Relaxed point defects in LiVO3 (R-3)

Each is one defect in a periodic cell, named by the atoms that it adds and removes. Nearby atoms may have rearranged, and its site needn't be the most stable one. Unless it was free, the lattice is the bulk crystal's, which may come from another functional.

V in place of one O atom (Li16O47V17, charge +1, atomic moments summing to 1.9 μB), loosely relaxed in r2SCAN:
80
Lattice="-4.8894 -8.4687 0 -9.7789 0 0 -4.8894 -2.8229 -9.3323" pbc="T T T"
V -9.778 -8.5 -9.001
V -7.305 -4.256 -9.015
V -12.149 -4.222 -8.958
V -14.641 -8.439 -8.883
O -9.031 -7.039 -8.4
O -8.815 -9.753 -8.277
O -11.242 -5.551 -8.3
O -13.761 -4.411 -8.294
O -8.903 -4.407 -8.343
O -6.698 -2.791 -8.302
O -13.665 -9.72 -8.222
O -16.213 -8.673 -8.196
O -11.284 -8.587 -8.226
O -14.007 -6.998 -8.192
O -6.421 -5.49 -8.239
O -11.522 -2.861 -8.15
Li -9.637 -2.775 -7.447
Li -4.901 -2.803 -7.352
Li -7.302 -7.099 -7.339
Li -12.185 -7.023 -7.289
Li -9.652 -5.841 -7.124
Li -17.099 -9.899 -6.66
Li -12.288 -9.885 -6.687
Li -14.609 -5.591 -6.747
O -5.858 -4.085 -5.851
O -10.518 -9.881 -5.845
O -13.043 -8.273 -5.766
O -15.622 -7.095 -5.812
O -8.519 -3.017 -5.776
O -15.325 -9.883 -5.673
O -8.191 -8.314 -5.718
O -10.637 -6.945 -5.728
O -8.262 -5.72 -5.7
O -12.873 -5.616 -5.679
O -13.247 -2.954 -5.718
V -7.286 -4.272 -4.974
V -9.675 -8.562 -4.877
V -14.701 -8.255 -4.883
V -12.639 -4.195 -4.666
V -12.318 -7.187 -4.482
V -9.796 -5.82 -4.523
V -9.719 -2.552 -4.483
V -5.102 -2.599 -4.516
V -7.199 -7.048 -4.421
O -11.362 -3.06 -3.901
O -11.455 -5.565 -3.658
O -9.13 -4.28 -3.747
O -6.607 -2.924 -3.686
O -6.421 -8.378 -3.579
O -11.307 -8.29 -3.624
O -13.856 -7.173 -3.561
O -8.956 -7.097 -3.557
O -6.727 -5.57 -3.597
O -4.109 -4.147 -3.531
O -9.055 -1.376 -3.498
O -4.249 -1.325 -3.544
Li -2.457 -1.425 -2.681
Li -4.972 -5.674 -2.582
Li -7.277 -1.378 -2.58
Li -9.786 -5.57 -2.148
Li -14.648 -8.459 -1.99
Li -9.776 -8.453 -2.015
Li -7.283 -4.259 -2.036
Li -12.164 -4.246 -1.891
O -3.287 -2.639 -1.151
O -7.965 -8.449 -1.122
O -13.081 -5.82 -1.128
O -5.509 -4.282 -1.123
O -8.207 -2.707 -1.115
O -10.686 -1.563 -1.087
O -5.825 -1.548 -1.089
O -12.808 -8.514 -1.016
O -10.596 -6.915 -0.978
O -5.746 -6.879 -1.048
O -8.241 -5.73 -1.001
O -10.438 -4.274 -0.951
V -4.856 -2.84 -0.442
V -7.339 -7.068 -0.344
V -12.203 -7.038 -0.326
V -9.717 -2.791 -0.34

V in place of one O atom (Li16O47V17, charge +3, atomic moments summing to 3.8 μB), loosely relaxed in r2SCAN:
80
Lattice="-4.8894 -8.4687 0 -9.7789 0 0 -4.8894 -2.8229 -9.3323" pbc="T T T"
V -9.791 -8.492 -8.994
V -12.163 -4.223 -8.966
V -7.319 -4.246 -9.01
V -14.652 -8.439 -8.871
O -9.035 -7.036 -8.401
O -8.826 -9.746 -8.265
O -11.246 -5.549 -8.308
O -13.766 -4.424 -8.288
O -8.92 -4.407 -8.342
O -6.717 -2.779 -8.296
O -13.675 -9.715 -8.21
O -16.226 -8.675 -8.182
O -11.29 -8.584 -8.203
O -14.019 -6.997 -8.184
O -6.43 -5.472 -8.227
O -11.54 -2.859 -8.154
Li -9.66 -2.788 -7.49
Li -4.898 -2.834 -7.458
Li -7.29 -7.085 -7.43
Li -12.21 -7.005 -7.342
Li -9.669 -5.824 -7.152
Li -12.287 -9.843 -6.76
Li -14.607 -5.637 -6.779
Li -17.126 -9.901 -6.75
O -5.855 -4.077 -5.861
O -10.512 -9.888 -5.817
O -15.61 -7.096 -5.787
O -13.269 -2.962 -5.75
O -8.497 -3.014 -5.755
O -15.313 -9.88 -5.743
O -13.05 -8.222 -5.694
O -10.552 -7.001 -5.697
O -8.278 -5.676 -5.692
O -12.824 -5.622 -5.705
O -8.185 -8.316 -5.65
V -7.281 -4.225 -4.998
V -9.739 -8.59 -4.935
V -14.761 -8.484 -4.927
V -12.623 -4.188 -4.734
V -7.104 -7.072 -4.483
V -9.7 -5.858 -4.487
V -5.062 -2.652 -4.466
V -12.354 -7.162 -4.425
V -9.659 -2.683 -4.383
O -11.354 -3.053 -3.983
O -11.374 -5.563 -3.743
O -6.72 -5.582 -3.67
O -9.076 -4.279 -3.669
O -6.607 -2.951 -3.714
O -11.278 -8.29 -3.637
O -6.362 -8.349 -3.554
O -4.101 -4.141 -3.593
O -4.277 -1.35 -3.581
O -13.768 -7.122 -3.524
O -8.948 -7.098 -3.546
O -9.068 -1.312 -3.547
Li -2.449 -1.379 -2.586
Li -4.964 -5.657 -2.537
Li -7.316 -1.351 -2.541
Li -9.806 -5.549 -2.099
Li -14.635 -8.459 -1.913
Li -9.819 -8.443 -1.926
Li -7.3 -4.261 -1.939
Li -12.209 -4.235 -1.761
O -3.304 -2.612 -1.163
O -7.979 -8.438 -1.134
O -13.096 -5.826 -1.123
O -5.506 -4.278 -1.136
O -8.227 -2.697 -1.125
O -10.704 -1.557 -1.082
O -5.841 -1.55 -1.111
O -12.815 -8.513 -1.017
O -10.609 -6.897 -0.976
O -5.759 -6.866 -1.046
O -8.257 -5.724 -0.992
O -10.463 -4.263 -0.938
V -4.87 -2.829 -0.447
V -7.351 -7.064 -0.345
V -12.211 -7.039 -0.317
V -9.731 -2.789 -0.334

V in place of one O atom (Li16O47V17, charge +5, atomic moments summing to 1.9 μB), loosely relaxed in r2SCAN:
80
Lattice="-4.8894 -8.4687 0 -9.7789 0 0 -4.8894 -2.8229 -9.3323" pbc="T T T"
V -9.794 -8.49 -8.996
V -12.159 -4.222 -8.957
V -7.31 -4.248 -9.01
V -14.656 -8.44 -8.87
O -9.038 -7.031 -8.407
O -8.82 -9.738 -8.269
O -11.245 -5.55 -8.308
O -13.766 -4.43 -8.287
O -8.912 -4.413 -8.345
O -6.718 -2.779 -8.292
O -13.668 -9.709 -8.209
O -16.222 -8.683 -8.171
O -11.286 -8.59 -8.191
O -14.027 -6.997 -8.175
O -6.425 -5.471 -8.216
O -11.546 -2.861 -8.136
Li -9.662 -2.801 -7.602
Li -7.305 -7.081 -7.534
Li -4.887 -2.828 -7.529
Li -12.21 -7.011 -7.44
Li -9.676 -5.802 -7.184
Li -17.136 -9.901 -6.803
Li -12.237 -9.873 -6.838
Li -14.594 -5.617 -6.84
O -5.889 -4.109 -5.866
O -10.489 -9.905 -5.802
O -15.6 -7.139 -5.75
O -13.29 -2.974 -5.757
O -8.465 -3.001 -5.751
O -15.249 -9.855 -5.708
O -13.058 -8.222 -5.691
O -10.531 -6.975 -5.699
O -8.272 -5.67 -5.691
O -12.823 -5.637 -5.685
O -8.179 -8.309 -5.644
V -14.686 -8.406 -4.971
V -7.309 -4.209 -5.023
V -9.715 -8.597 -4.938
V -12.638 -4.188 -4.755
V -9.715 -5.867 -4.505
V -12.322 -7.135 -4.384
V -7.171 -7.047 -4.429
V -5.07 -2.661 -4.449
V -9.69 -2.647 -4.395
O -11.347 -3.032 -4.011
O -11.287 -8.292 -3.654
O -11.36 -5.57 -3.721
O -6.735 -5.557 -3.677
O -9.104 -4.28 -3.727
O -6.626 -2.97 -3.726
O -6.345 -8.283 -3.578
O -4.117 -4.14 -3.612
O -4.29 -1.369 -3.583
O -13.778 -7.193 -3.541
O -8.954 -7.107 -3.539
O -9.112 -1.369 -3.5
Li -4.952 -5.659 -2.488
Li -7.313 -1.372 -2.47
Li -2.447 -1.367 -2.527
Li -9.819 -5.562 -2.078
Li -14.639 -8.454 -1.801
Li -9.807 -8.46 -1.828
Li -7.302 -4.255 -1.847
Li -12.218 -4.228 -1.671
O -3.307 -2.601 -1.17
O -7.968 -8.438 -1.143
O -13.101 -5.838 -1.143
O -5.498 -4.281 -1.139
O -8.232 -2.693 -1.134
O -10.71 -1.562 -1.082
O -5.848 -1.553 -1.106
O -12.812 -8.517 -1.014
O -10.609 -6.901 -0.967
O -5.762 -6.856 -1.047
O -8.26 -5.728 -0.996
O -10.46 -4.266 -0.932
V -4.867 -2.831 -0.449
V -7.354 -7.061 -0.346
V -12.217 -7.04 -0.319
V -9.727 -2.79 -0.334

V in place of one O atom (Li16O47V17, charge +7), loosely relaxed in r2SCAN:
80
Lattice="-4.8894 -8.4687 0 -9.7789 0 0 -4.8894 -2.8229 -9.3323" pbc="T T T"
V -9.797 -8.486 -8.999
V -12.168 -4.224 -8.959
V -7.311 -4.243 -9.007
V -14.67 -8.434 -8.861
O -9.049 -7.025 -8.404
O -8.817 -9.726 -8.264
O -11.249 -5.542 -8.303
O -13.773 -4.433 -8.285
O -8.912 -4.414 -8.342
O -6.724 -2.776 -8.29
O -13.67 -9.703 -8.212
O -16.225 -8.681 -8.152
O -11.283 -8.599 -8.18
O -14.042 -6.99 -8.166
O -6.421 -5.454 -8.198
O -11.574 -2.854 -8.138
Li -9.701 -2.798 -7.743
Li -7.303 -7.062 -7.623
Li -12.223 -7.02 -7.559
Li -4.883 -2.828 -7.622
Li -9.687 -5.782 -7.202
Li -12.231 -9.888 -6.906
Li -14.601 -5.603 -6.878
Li -17.131 -9.898 -6.844
O -10.451 -9.938 -5.832
O -5.875 -4.058 -5.838
O -15.215 -9.867 -5.708
O -13.047 -8.206 -5.716
O -15.604 -7.16 -5.717
O -10.493 -6.979 -5.664
O -8.279 -5.679 -5.701
O -12.782 -5.631 -5.679
O -13.262 -2.997 -5.744
O -8.405 -2.972 -5.745
O -8.194 -8.358 -5.565
V -7.347 -4.196 -5.067
V -9.782 -8.627 -5.015
V -14.601 -8.418 -4.983
V -12.602 -4.189 -4.764
V -9.677 -5.85 -4.468
V -12.294 -7.101 -4.364
V -7.109 -7.093 -4.421
V -5.068 -2.78 -4.399
V -9.714 -2.609 -4.404
O -11.336 -3.03 -3.988
O -9.089 -4.271 -3.77
O -11.291 -8.321 -3.707
O -11.326 -5.571 -3.721
O -6.716 -5.58 -3.726
O -6.63 -3 -3.716
O -13.765 -7.196 -3.563
O -4.135 -4.14 -3.613
O -4.399 -1.382 -3.647
O -6.359 -8.286 -3.537
O -8.965 -7.037 -3.512
O -9.139 -1.322 -3.516
Li -2.425 -1.375 -2.459
Li -4.96 -5.677 -2.443
Li -7.325 -1.366 -2.428
Li -9.825 -5.571 -2.036
Li -7.301 -4.243 -1.752
Li -14.648 -8.455 -1.714
Li -9.814 -8.459 -1.724
Li -12.227 -4.226 -1.569
O -7.968 -8.435 -1.151
O -3.32 -2.59 -1.179
O -13.114 -5.844 -1.149
O -5.494 -4.28 -1.141
O -8.241 -2.676 -1.141
O -10.721 -1.566 -1.079
O -5.857 -1.556 -1.105
O -12.815 -8.514 -1.024
O -10.618 -6.895 -0.957
O -5.766 -6.852 -1.044
O -8.261 -5.722 -0.996
O -10.459 -4.267 -0.921
V -4.87 -2.829 -0.445
V -7.361 -7.054 -0.349
V -12.23 -7.043 -0.317
V -9.731 -2.787 -0.33

V in place of one O atom (Li16O47V17, charge +2, atomic moments summing to 2.8 μB), loosely relaxed in r2SCAN:
80
Lattice="-4.8894 -8.4687 0 -9.7789 0 0 -4.8894 -2.8229 -9.3323" pbc="T T T"
V -9.78 -8.494 -8.999
V -12.168 -4.218 -8.97
V -7.318 -4.247 -9.006
V -14.642 -8.437 -8.878
O -9.032 -7.037 -8.402
O -8.82 -9.748 -8.272
O -11.248 -5.546 -8.317
O -13.766 -4.417 -8.286
O -8.918 -4.4 -8.339
O -6.707 -2.782 -8.295
O -13.669 -9.713 -8.212
O -16.219 -8.67 -8.194
O -11.286 -8.588 -8.219
O -14.015 -6.995 -8.185
O -6.431 -5.481 -8.23
O -11.537 -2.854 -8.166
Li -9.663 -2.768 -7.45
Li -7.291 -7.094 -7.387
Li -4.907 -2.815 -7.408
Li -12.188 -7.009 -7.318
Li -9.678 -5.829 -7.162
Li -17.135 -9.893 -6.726
Li -12.277 -9.852 -6.726
Li -14.621 -5.64 -6.746
O -5.865 -4.084 -5.86
O -15.338 -9.927 -5.765
O -10.527 -9.873 -5.814
O -15.629 -7.1 -5.772
O -10.596 -7.002 -5.77
O -8.508 -3.02 -5.76
O -8.182 -8.317 -5.65
O -13.058 -8.242 -5.702
O -8.296 -5.692 -5.698
O -12.852 -5.614 -5.692
O -13.278 -2.937 -5.743
V -7.282 -4.232 -4.978
V -14.785 -8.537 -4.9
V -9.708 -8.533 -4.857
V -12.642 -4.17 -4.712
V -12.38 -7.171 -4.459
V -7.107 -7.073 -4.474
V -9.734 -5.907 -4.547
V -5.085 -2.569 -4.514
V -9.668 -2.688 -4.382
O -11.369 -3.06 -3.932
O -11.362 -5.564 -3.76
O -9.066 -4.308 -3.681
O -6.589 -2.927 -3.698
O -11.29 -8.264 -3.628
O -6.723 -5.585 -3.643
O -4.097 -4.139 -3.577
O -6.365 -8.366 -3.542
O -13.776 -7.118 -3.532
O -8.948 -7.117 -3.52
O -9.056 -1.325 -3.534
O -4.255 -1.345 -3.539
Li -4.97 -5.649 -2.562
Li -2.462 -1.395 -2.609
Li -7.303 -1.348 -2.57
Li -9.768 -5.552 -2.138
Li -9.791 -8.443 -1.962
Li -7.296 -4.256 -1.994
Li -14.633 -8.463 -1.943
Li -12.191 -4.226 -1.809
O -3.298 -2.621 -1.151
O -7.97 -8.444 -1.121
O -5.749 -6.87 -1.051
O -13.083 -5.814 -1.124
O -5.508 -4.275 -1.136
O -8.221 -2.695 -1.119
O -10.698 -1.557 -1.08
O -5.834 -1.544 -1.111
O -12.813 -8.508 -1.02
O -10.599 -6.896 -0.984
O -8.241 -5.724 -0.991
O -10.446 -4.266 -0.951
V -4.872 -2.827 -0.45
V -7.338 -7.063 -0.342
V -12.2 -7.034 -0.326
V -9.728 -2.788 -0.335

V in place of one O atom (Li16O47V17, charge +4, atomic moments summing to 1 μB), loosely relaxed in r2SCAN:
80
Lattice="-4.8894 -8.4687 0 -9.7789 0 0 -4.8894 -2.8229 -9.3323" pbc="T T T"
V -9.792 -8.49 -8.996
V -12.157 -4.223 -8.957
V -7.311 -4.245 -9.011
V -14.653 -8.439 -8.87
O -9.037 -7.032 -8.403
O -8.819 -9.74 -8.27
O -11.243 -5.55 -8.303
O -13.763 -4.423 -8.285
O -8.911 -4.416 -8.343
O -6.718 -2.777 -8.291
O -13.67 -9.711 -8.21
O -16.223 -8.679 -8.176
O -11.286 -8.59 -8.195
O -14.021 -6.995 -8.18
O -6.423 -5.471 -8.224
O -11.537 -2.861 -8.142
Li -9.65 -2.801 -7.558
Li -7.295 -7.079 -7.494
Li -4.888 -2.827 -7.494
Li -12.21 -7.014 -7.394
Li -9.679 -5.814 -7.162
Li -17.125 -9.901 -6.779
Li -12.26 -9.865 -6.799
Li -14.594 -5.613 -6.822
O -5.871 -4.091 -5.856
O -10.486 -9.906 -5.81
O -15.597 -7.098 -5.81
O -13.261 -2.979 -5.753
O -8.489 -2.999 -5.757
O -15.274 -9.854 -5.694
O -8.187 -8.304 -5.668
O -13.051 -8.239 -5.693
O -10.543 -6.986 -5.695
O -8.286 -5.673 -5.683
O -12.829 -5.64 -5.681
V -7.302 -4.221 -5.012
V -9.707 -8.602 -4.932
V -14.785 -8.375 -4.941
V -12.628 -4.193 -4.735
V -7.165 -7.024 -4.464
V -9.737 -5.855 -4.492
V -5.073 -2.657 -4.458
V -12.355 -7.193 -4.436
V -9.678 -2.642 -4.403
O -11.342 -3.04 -3.984
O -11.366 -5.568 -3.726
O -6.744 -5.552 -3.66
O -9.1 -4.285 -3.717
O -6.605 -2.953 -3.71
O -11.285 -8.296 -3.647
O -6.35 -8.326 -3.589
O -13.801 -7.195 -3.551
O -4.109 -4.14 -3.598
O -4.267 -1.367 -3.588
O -8.969 -7.103 -3.544
O -9.081 -1.406 -3.475
Li -2.439 -1.363 -2.558
Li -4.955 -5.663 -2.513
Li -7.3 -1.366 -2.492
Li -9.816 -5.56 -2.085
Li -14.639 -8.455 -1.851
Li -9.809 -8.444 -1.881
Li -7.298 -4.261 -1.892
Li -12.214 -4.227 -1.721
O -3.304 -2.606 -1.168
O -7.97 -8.439 -1.137
O -13.098 -5.832 -1.139
O -5.499 -4.279 -1.136
O -8.222 -2.698 -1.122
O -10.703 -1.557 -1.08
O -5.839 -1.547 -1.104
O -12.81 -8.515 -1.013
O -10.606 -6.898 -0.969
O -5.759 -6.86 -1.046
O -8.257 -5.726 -0.994
O -10.46 -4.263 -0.936
V -4.864 -2.83 -0.447
V -7.351 -7.062 -0.346
V -12.214 -7.037 -0.319
V -9.726 -2.79 -0.334

V in place of one O atom (Li16O47V17, charge +6, atomic moments summing to 0.9 μB), loosely relaxed in r2SCAN:
80
Lattice="-4.8894 -8.4687 0 -9.7789 0 0 -4.8894 -2.8229 -9.3323" pbc="T T T"
V -9.798 -8.491 -9
V -7.311 -4.253 -9.006
V -12.16 -4.222 -8.958
V -14.66 -8.441 -8.864
O -9.044 -7.033 -8.407
O -8.817 -9.735 -8.27
O -11.245 -5.55 -8.31
O -13.767 -4.435 -8.287
O -8.914 -4.42 -8.345
O -6.722 -2.78 -8.293
O -13.67 -9.712 -8.209
O -16.224 -8.687 -8.163
O -11.284 -8.598 -8.186
O -14.034 -6.998 -8.167
O -6.424 -5.465 -8.2
O -11.556 -2.861 -8.133
Li -9.673 -2.809 -7.652
Li -7.306 -7.08 -7.579
Li -4.883 -2.832 -7.582
Li -12.212 -7.014 -7.498
Li -9.684 -5.8 -7.192
Li -12.239 -9.892 -6.882
Li -14.596 -5.609 -6.862
Li -17.134 -9.9 -6.828
O -10.459 -9.898 -5.827
O -5.889 -4.076 -5.85
O -13.276 -2.982 -5.76
O -8.462 -2.997 -5.751
O -15.23 -9.853 -5.712
O -13.049 -8.219 -5.71
O -15.598 -7.148 -5.719
O -10.519 -6.97 -5.674
O -8.294 -5.661 -5.685
O -12.814 -5.639 -5.679
O -8.186 -8.311 -5.623
V -9.752 -8.599 -4.986
V -14.61 -8.426 -4.979
V -7.319 -4.183 -5.02
V -12.632 -4.183 -4.766
V -9.683 -5.843 -4.477
V -12.297 -7.097 -4.365
V -7.118 -7.094 -4.437
V -5.069 -2.703 -4.433
V -9.704 -2.631 -4.4
O -11.339 -3.028 -4.009
O -11.292 -8.301 -3.679
O -11.343 -5.562 -3.726
O -6.73 -5.585 -3.705
O -9.097 -4.27 -3.725
O -6.635 -2.99 -3.713
O -6.377 -8.295 -3.551
O -13.77 -7.196 -3.557
O -4.112 -4.119 -3.602
O -4.325 -1.354 -3.626
O -8.966 -7.061 -3.532
O -9.14 -1.32 -3.519
Li -4.952 -5.662 -2.467
Li -2.45 -1.389 -2.49
Li -7.321 -1.37 -2.448
Li -9.818 -5.563 -2.046
Li -9.814 -8.46 -1.784
Li -7.299 -4.258 -1.803
Li -14.638 -8.459 -1.749
Li -12.226 -4.229 -1.614
O -13.107 -5.847 -1.152
O -3.312 -2.599 -1.17
O -7.969 -8.44 -1.149
O -5.496 -4.284 -1.141
O -8.24 -2.69 -1.144
O -10.716 -1.569 -1.078
O -5.854 -1.558 -1.107
O -12.809 -8.52 -1.018
O -10.613 -6.899 -0.964
O -5.765 -6.857 -1.049
O -8.261 -5.727 -0.991
O -10.463 -4.269 -0.921
V -4.872 -2.832 -0.448
V -7.358 -7.066 -0.349
V -12.222 -7.042 -0.319
V -9.727 -2.792 -0.331

V in place of one Li atom (Li15O48V17, charge +4), loosely relaxed in r2SCAN:
80
Lattice="-4.8894 -8.4687 0 -9.7789 0 0 -4.8894 -2.8229 -9.3323" pbc="T T T"
V -14.668 -8.476 -8.993
V -9.853 -8.415 -9.02
V -7.315 -4.3 -9.005
V -12.139 -4.197 -9.021
O -13.701 -9.718 -8.27
O -16.236 -8.685 -8.276
O -11.38 -8.627 -8.26
O -14.073 -7.006 -8.281
O -6.39 -5.546 -8.261
O -11.554 -2.77 -8.264
O -9.173 -7.052 -8.237
O -11.303 -5.461 -8.232
O -8.854 -4.42 -8.249
O -9.04 -9.918 -8.126
O -13.844 -4.139 -8.125
O -6.45 -2.867 -8.124
Li -7.334 -7.094 -7.265
Li -12.254 -7.039 -7.261
Li -9.746 -2.811 -7.264
V -4.869 -2.825 -7.237
Li -16.997 -9.875 -6.626
Li -12.276 -9.783 -6.622
Li -14.729 -5.743 -6.622
Li -9.777 -5.647 -6.644
O -10.375 -9.966 -5.829
O -8.215 -8.322 -5.836
O -10.701 -7.231 -5.755
O -12.885 -5.658 -5.835
O -7.942 -5.649 -5.753
O -10.694 -4.054 -5.753
O -5.736 -3.996 -5.837
O -13.226 -2.963 -5.841
O -8.245 -2.953 -5.831
O -15.268 -9.924 -5.72
O -13.106 -8.259 -5.718
O -15.631 -7.219 -5.721
V -14.67 -8.468 -4.971
V -9.697 -8.43 -5.041
V -12.234 -4.324 -5.04
V -7.404 -4.182 -5.038
V -12.225 -7.131 -4.311
V -7.271 -7.018 -4.311
V -9.842 -2.786 -4.309
V -4.895 -2.818 -4.302
O -8.898 -7.245 -3.672
O -11.605 -5.608 -3.674
O -8.837 -4.084 -3.671
O -11.303 -8.35 -3.572
O -6.395 -8.318 -3.578
O -13.787 -7.238 -3.577
O -6.677 -5.61 -3.572
O -3.957 -4.103 -3.631
O -11.361 -2.975 -3.575
O -6.47 -2.991 -3.623
O -9.155 -1.379 -3.578
O -4.246 -1.372 -3.625
Li -9.78 -5.647 -2.75
Li -4.888 -5.668 -2.683
Li -7.356 -1.396 -2.68
Li -2.422 -1.401 -2.682
Li -9.733 -8.47 -2.091
Li -12.249 -4.272 -2.093
Li -7.353 -4.192 -2.084
Li -14.666 -8.467 -1.998
O -10.637 -6.888 -1.132
O -8.275 -5.768 -1.125
O -10.427 -4.283 -1.144
O -12.841 -8.511 -1.035
O -5.764 -6.859 -1.037
O -5.53 -4.266 -1.022
O -3.312 -2.661 -1.038
O -10.738 -1.563 -1.034
O -5.814 -1.541 -1.032
O -7.941 -8.491 -0.946
O -13.163 -5.81 -0.946
O -8.233 -2.63 -0.945
V -12.14 -7.068 -0.36
V -7.362 -6.98 -0.357
V -9.834 -2.9 -0.363
V -4.87 -2.816 -0.312

V in place of one Li atom (Li15O48V17, charge +3, atomic moments summing to 1 μB), loosely relaxed in r2SCAN:
80
Lattice="-4.8894 -8.4687 0 -9.7789 0 0 -4.8894 -2.8229 -9.3323" pbc="T T T"
V -12.049 -4.231 -9.07
V -14.685 -8.477 -8.991
V -9.813 -8.503 -8.975
V -7.304 -4.204 -8.972
O -13.725 -9.72 -8.262
O -16.244 -8.656 -8.265
O -11.384 -8.624 -8.268
O -14.08 -7.003 -8.285
O -9.176 -7.022 -8.27
O -6.388 -5.53 -8.29
O -8.856 -4.406 -8.266
O -11.563 -2.773 -8.271
O -8.974 -9.842 -8.171
O -11.346 -5.48 -8.182
O -13.853 -4.122 -8.149
O -6.561 -2.822 -8.14
Li -12.27 -7.058 -7.285
Li -7.34 -7.07 -7.31
Li -9.756 -2.817 -7.284
V -4.846 -2.923 -7.181
Li -17.007 -9.872 -6.671
Li -12.261 -9.803 -6.662
Li -14.724 -5.761 -6.661
Li -9.786 -5.653 -6.67
O -10.37 -9.953 -5.812
O -8.208 -8.306 -5.824
O -12.886 -5.66 -5.824
O -7.942 -5.641 -5.752
O -5.725 -4.013 -5.813
O -8.242 -2.951 -5.819
O -13.189 -2.946 -5.788
O -15.274 -9.927 -5.718
O -13.1 -8.27 -5.723
O -15.623 -7.219 -5.724
O -10.699 -7.23 -5.745
O -10.68 -4.065 -5.744
V -14.667 -8.468 -4.978
V -9.699 -8.445 -5.04
V -12.229 -4.322 -5.034
V -7.406 -4.182 -5.023
V -12.217 -7.13 -4.315
V -7.278 -7.023 -4.312
V -9.84 -2.787 -4.314
V -4.877 -2.816 -4.288
O -8.895 -7.237 -3.662
O -11.601 -5.613 -3.667
O -8.83 -4.084 -3.663
O -11.303 -8.346 -3.562
O -6.395 -8.322 -3.581
O -13.788 -7.237 -3.591
O -6.674 -5.615 -3.576
O -3.945 -4.105 -3.614
O -11.35 -2.975 -3.568
O -6.462 -2.988 -3.624
O -9.15 -1.379 -3.583
O -4.242 -1.364 -3.609
Li -9.784 -5.65 -2.717
Li -7.364 -1.399 -2.668
Li -4.879 -5.665 -2.639
Li -2.419 -1.394 -2.636
Li -9.755 -8.47 -2.052
Li -12.245 -4.277 -2.085
Li -14.668 -8.47 -2.002
Li -7.358 -4.205 -2.047
O -10.428 -4.269 -1.157
O -12.854 -8.485 -1.075
O -10.651 -6.879 -1.102
O -8.279 -5.773 -1.112
O -5.545 -4.263 -1.063
O -3.324 -2.697 -1.1
O -10.748 -1.545 -1.052
O -7.951 -8.493 -0.979
O -5.765 -6.864 -1.038
O -13.174 -5.791 -0.986
O -5.812 -1.541 -1.003
O -8.239 -2.618 -0.93
V -12.187 -7.072 -0.358
V -9.861 -2.881 -0.362
V -7.358 -6.987 -0.348
V -4.811 -2.906 -0.327
